Relaxed structures from a DFT study of thiophene adsorbed on hydroxylated monoclinic HfO2(-111), with 2.3 terminal OH and 2.3 bridging OH per nm²

They can include metastable forms and reference structures, such as a clean host or a free molecule. Learned potentials proposed many of the starting structures, and made any amorphous part.

A slab (C4H16Hf36O78S), relaxed in r2SCAN+rVV10 with the first 45 atoms held:
135
Lattice="11.8704 0 0 -4.9449 11.0328 0 0 0 32" pbc="T T F"
H 5.751 0.775 5.004
H 0.148 4.439 5
H 6.411 8.122 5.001
O 6.536 0.742 5.556
O 0.933 4.409 5.553
O 7.196 8.091 5.554
H 7.313 2.317 5.789
H 1.708 5.995 5.787
H -3.897 9.674 5.787
O 7.827 3.063 6.194
O 2.221 6.74 6.193
O -3.384 10.418 6.194
O 10.59 0.437 6.717
O 4.985 4.115 6.717
O -0.62 7.793 6.717
O 4.18 0.523 6.891
O -1.425 4.201 6.891
O 4.84 7.878 6.891
O 1.743 1.992 7.309
Hf 9.5 2.307 7.263
O 8.008 5.67 7.308
Hf 3.895 5.984 7.263
O 2.403 9.348 7.307
Hf -1.71 9.662 7.263
Hf 6.26 0.164 7.485
O 8.253 0.694 7.528
Hf 3.756 2.563 7.468
Hf 0.655 3.841 7.484
O 2.648 4.372 7.528
Hf -1.849 6.241 7.467
Hf 6.92 7.519 7.484
O -2.957 8.05 7.527
Hf 4.416 9.918 7.467
Hf 0.508 0.409 7.787
Hf 6.774 4.087 7.787
Hf 1.168 7.764 7.787
O 5.817 2.115 8.188
O 0.213 5.793 8.187
O 6.478 9.47 8.187
O -0.555 2.245 8.378
O 5.71 5.923 8.378
O 0.104 9.6 8.378
O 8.502 3.201 8.729
O 2.897 6.879 8.728
O -2.708 10.556 8.728
O 3.698 2.764 9.436
O -1.906 6.441 9.434
O 4.357 10.12 9.433
O 6.613 0.146 9.787
O 1.007 3.826 9.792
O 7.274 7.502 9.787
O 0.205 0.303 9.94
O 6.47 3.975 9.938
O 0.865 7.653 9.938
Hf 5.492 1.976 10.295
Hf -0.114 5.653 10.295
Hf 6.152 9.332 10.293
Hf 5.996 5.953 10.542
Hf 0.392 9.63 10.547
O 4.227 0.412 10.621
Hf -0.27 2.28 10.569
O -1.381 4.09 10.62
O 4.884 7.767 10.614
O 9.625 1.679 10.683
O 4.018 5.358 10.675
O -1.584 9.037 10.675
Hf -2.7 10.853 10.75
Hf 8.515 3.492 10.755
Hf 2.905 7.171 10.751
Hf 8.36 0.115 10.985
Hf 2.754 3.796 10.987
Hf -2.848 7.476 10.982
O 1.77 1.796 11.357
O 8.036 5.467 11.355
O 2.429 9.145 11.355
O 7.237 1.949 11.506
O 1.628 5.628 11.512
O -3.975 9.312 11.497
O 4.554 3.005 11.846
O -1.046 6.683 11.848
O 5.208 10.357 11.842
O -0.281 2.547 12.603
O 5.982 6.213 12.57
O 0.379 9.881 12.58
O 8.809 3.514 12.937
O 3.198 7.198 12.922
O -2.403 10.874 12.919
O 2.432 3.662 13.085
O -3.183 7.354 13.066
O 3.075 11.002 13.08
Hf 1.466 1.679 13.507
Hf 7.729 5.357 13.499
Hf 2.132 9.033 13.513
O 5.603 1.389 13.749
O 6.26 8.741 13.741
Hf 7.6 1.92 13.796
Hf 4.499 3.206 13.807
O -0.001 5.071 13.806
Hf 1.99 5.602 13.81
Hf -1.108 6.9 13.808
Hf -3.62 9.281 13.8
Hf 5.155 10.561 13.803
O 0.244 0.088 14.002
O 6.512 3.766 14.013
Hf 5.007 7.145 14.032
O 0.911 7.448 14.019
Hf -0.599 10.822 14.035
Hf -1.271 3.481 14.106
O 9.667 1.531 14.378
O 4.069 5.243 14.408
O -1.547 8.927 14.419
O -2.351 5.378 14.499
O 3.27 1.661 14.569
O 3.924 9.015 14.576
O 0.475 2.698 15.099
O 6.679 6.39 15.096
O 1.08 10.069 15.104
H 1.003 3.435 15.496
H 7.206 7.142 15.482
H 1.594 10.819 15.5
O 7.335 1.356 15.747
O 7.974 8.669 15.732
O 1.776 5.011 15.763
H 8.156 1.222 16.229
H 2.623 4.954 16.214
H -3.081 8.614 16.238
S 10.008 3.506 16.966
H 7.572 3.67 17.086
C 8.474 4.244 17.236
H 0.066 4.994 17.229
C -1.01 4.959 17.333
C 8.626 5.537 17.628
C -1.882 5.947 17.681
H 7.79 6.186 17.854
H -1.558 6.939 17.969

A slab (C4H16Hf36O78S), relaxed in r2SCAN+rVV10 with the first 45 atoms held:
135
Lattice="11.8704 0 0 -4.9449 11.0328 0 0 0 32" pbc="T T F"
H 5.751 0.775 5.004
H 0.148 4.439 5
H 6.411 8.122 5.001
O 6.536 0.742 5.556
O 0.933 4.409 5.553
O 7.196 8.091 5.554
H 7.313 2.317 5.789
H 1.708 5.995 5.787
H -3.897 9.674 5.787
O 7.827 3.063 6.194
O 2.221 6.74 6.193
O -3.384 10.418 6.194
O 10.59 0.437 6.717
O 4.985 4.115 6.717
O -0.62 7.793 6.717
O 4.18 0.523 6.891
O -1.425 4.201 6.891
O 4.84 7.878 6.891
O 1.743 1.992 7.309
Hf 9.5 2.307 7.263
O 8.008 5.67 7.308
Hf 3.895 5.984 7.263
O 2.403 9.348 7.307
Hf -1.71 9.662 7.263
Hf 6.26 0.164 7.485
O 8.253 0.694 7.528
Hf 3.756 2.563 7.468
Hf 0.655 3.841 7.484
O 2.648 4.372 7.528
Hf -1.849 6.241 7.467
Hf 6.92 7.519 7.484
O -2.957 8.05 7.527
Hf 4.416 9.918 7.467
Hf 0.508 0.409 7.787
Hf 6.774 4.087 7.787
Hf 1.168 7.764 7.787
O 5.817 2.115 8.188
O 0.213 5.793 8.187
O 6.478 9.47 8.187
O -0.555 2.245 8.378
O 5.71 5.923 8.378
O 0.104 9.6 8.378
O 8.502 3.201 8.729
O 2.897 6.879 8.728
O -2.708 10.556 8.728
O 3.697 2.765 9.436
O -1.905 6.442 9.435
O 4.358 10.121 9.433
O 6.613 0.147 9.786
O 1.007 3.827 9.791
O 7.274 7.502 9.787
O 0.204 0.303 9.94
O 6.47 3.975 9.938
O 0.866 7.653 9.938
Hf 5.492 1.977 10.295
Hf -0.114 5.654 10.296
Hf 6.152 9.333 10.294
Hf 5.997 5.953 10.541
Hf 0.392 9.631 10.546
O 4.226 0.413 10.62
Hf -0.271 2.282 10.569
O -1.382 4.091 10.617
O 4.884 7.768 10.614
O 9.626 1.678 10.682
O 4.018 5.359 10.674
O -1.585 9.037 10.676
Hf -2.701 10.853 10.749
Hf 8.516 3.49 10.756
Hf 2.905 7.172 10.752
Hf 8.36 0.115 10.984
Hf 2.754 3.797 10.986
Hf -2.847 7.476 10.984
O 1.765 1.797 11.356
O 8.037 5.465 11.355
O 2.43 9.147 11.356
O 7.236 1.948 11.506
O 1.628 5.628 11.513
O -3.975 9.312 11.497
O 4.554 3.007 11.845
O 5.21 10.358 11.843
O -1.046 6.682 11.85
O -0.286 2.557 12.607
O 5.983 6.214 12.568
O 0.381 9.884 12.577
O 8.812 3.506 12.936
O 3.199 7.2 12.922
O -2.405 10.877 12.917
O 2.432 3.662 13.084
O -3.186 7.353 13.067
O 3.084 11.008 13.08
Hf 1.467 1.679 13.504
Hf 7.728 5.353 13.496
Hf 2.131 9.034 13.514
O 5.601 1.389 13.742
O 6.258 8.745 13.743
Hf 7.598 1.919 13.8
Hf 4.499 3.205 13.806
O 0.003 5.072 13.816
Hf 1.992 5.603 13.81
Hf -1.109 6.901 13.811
Hf -3.619 9.282 13.797
Hf 5.156 10.563 13.806
O 0.243 0.09 14
O 6.512 3.764 14.015
Hf 5.007 7.147 14.03
O 0.912 7.448 14.015
Hf -0.598 10.822 14.035
Hf -1.268 3.484 14.117
O 9.667 1.542 14.414
O 4.075 5.244 14.403
O -1.547 8.928 14.409
O -2.351 5.368 14.485
O 3.269 1.661 14.567
O 3.924 9.018 14.575
O 0.472 2.684 15.1
O 6.684 6.395 15.092
O 1.076 10.065 15.098
H 1.01 3.415 15.489
H 7.21 7.152 15.469
H 1.592 10.819 15.494
O 7.314 1.304 15.734
O 7.98 8.672 15.729
O 1.794 5.004 15.76
H 8.131 1.194 16.228
H 2.642 4.956 16.21
H -3.072 8.617 16.232
H 10.271 2.515 16.849
C 9.976 3.547 17
H 7.765 3.352 17.108
H 0.098 4.541 17.058
C -0.978 4.564 17.144
C 8.634 3.99 17.19
C 8.564 5.324 17.472
S -1.752 6.04 17.507
H 7.684 5.926 17.631

A slab (C4H16Hf36O78S), relaxed in r2SCAN+rVV10 with the first 45 atoms held:
135
Lattice="11.8704 0 0 -4.9449 11.0328 0 0 0 32" pbc="T T F"
H 5.751 0.775 5.004
H 0.148 4.439 5
H 6.411 8.122 5.001
O 6.536 0.742 5.556
O 0.933 4.409 5.553
O 7.196 8.091 5.554
H 7.313 2.317 5.789
H 1.708 5.995 5.787
H -3.897 9.674 5.787
O 7.827 3.063 6.194
O 2.221 6.74 6.193
O -3.384 10.418 6.194
O 10.59 0.437 6.717
O 4.985 4.115 6.717
O -0.62 7.793 6.717
O 4.18 0.523 6.891
O -1.425 4.201 6.891
O 4.84 7.878 6.891
O 1.743 1.992 7.309
Hf 9.5 2.307 7.263
O 8.008 5.67 7.308
Hf 3.895 5.984 7.263
O 2.403 9.348 7.307
Hf -1.71 9.662 7.263
Hf 6.26 0.164 7.485
O 8.253 0.694 7.528
Hf 3.756 2.563 7.468
Hf 0.655 3.841 7.484
O 2.648 4.372 7.528
Hf -1.849 6.241 7.467
Hf 6.92 7.519 7.484
O -2.957 8.05 7.527
Hf 4.416 9.918 7.467
Hf 0.508 0.409 7.787
Hf 6.774 4.087 7.787
Hf 1.168 7.764 7.787
O 5.817 2.115 8.188
O 0.213 5.793 8.187
O 6.478 9.47 8.187
O -0.555 2.245 8.378
O 5.71 5.923 8.378
O 0.104 9.6 8.378
O 8.502 3.201 8.729
O 2.897 6.879 8.728
O -2.708 10.556 8.728
O 3.699 2.765 9.436
O -1.908 6.438 9.433
O 4.357 10.12 9.434
O 6.613 0.149 9.789
O 1.007 3.825 9.79
O 7.271 7.502 9.786
O 0.204 0.302 9.94
O 6.47 3.976 9.938
O 0.864 7.652 9.937
Hf 5.492 1.978 10.297
Hf -0.114 5.653 10.294
Hf 6.15 9.333 10.294
Hf 5.995 5.953 10.544
Hf 0.392 9.63 10.545
O 4.227 0.414 10.623
Hf -0.269 2.279 10.567
O -1.38 4.09 10.623
O 4.884 7.767 10.62
O 9.626 1.68 10.683
O 4.017 5.358 10.674
O -1.586 9.038 10.672
Hf -2.7 10.854 10.749
Hf 8.515 3.493 10.754
Hf 2.904 7.17 10.752
Hf 8.36 0.116 10.986
Hf 2.754 3.796 10.987
Hf -2.85 7.477 10.978
O 1.771 1.796 11.356
O 8.033 5.468 11.354
O 2.428 9.144 11.354
O 7.241 1.955 11.507
O 1.627 5.627 11.51
O -3.976 9.312 11.498
O 4.554 3.013 11.845
O -1.052 6.685 11.842
O 5.208 10.358 11.844
O -0.28 2.537 12.602
O 5.979 6.206 12.577
O 0.375 9.874 12.576
O 8.811 3.533 12.944
O 3.195 7.195 12.924
O -2.408 10.876 12.919
O 2.429 3.659 13.086
O -3.188 7.349 13.064
O 3.073 11.001 13.077
Hf 1.467 1.677 13.509
Hf 7.73 5.361 13.499
Hf 2.128 9.032 13.512
O 5.597 1.387 13.723
O 6.255 8.737 13.741
Hf 7.596 1.919 13.802
Hf 4.498 3.207 13.808
O -0.02 5.066 13.778
Hf 1.98 5.597 13.812
Hf -1.112 6.904 13.8
Hf -3.624 9.282 13.796
Hf 5.149 10.56 13.806
O 0.241 0.086 14.007
O 6.51 3.769 14.016
Hf 5 7.14 14.037
O 0.904 7.445 14.011
Hf -0.598 10.823 14.032
Hf -1.271 3.472 14.097
O 9.664 1.536 14.373
O 4.059 5.243 14.417
O -1.554 8.925 14.41
O 3.271 1.659 14.572
O -2.361 5.4 14.555
O 3.92 9.011 14.576
O 0.465 2.688 15.102
O 6.686 6.393 15.109
O 1.074 10.064 15.096
H 0.973 3.443 15.502
H 7.2 7.165 15.476
H 1.597 10.816 15.49
O 7.297 1.298 15.714
O 1.715 5.003 15.745
O 7.966 8.679 15.729
H -3.098 8.627 16.248
H 8.06 1.308 16.3
H 2.523 4.962 16.264
H 7.983 5.068 16.844
S 10.06 3.774 16.892
C 8.439 4.195 17.284
C 10.012 2.344 17.84
H 10.872 1.694 17.878
C 7.913 3.295 18.159
C 8.811 2.235 18.479
H 6.906 3.369 18.546
H 8.567 1.422 19.149
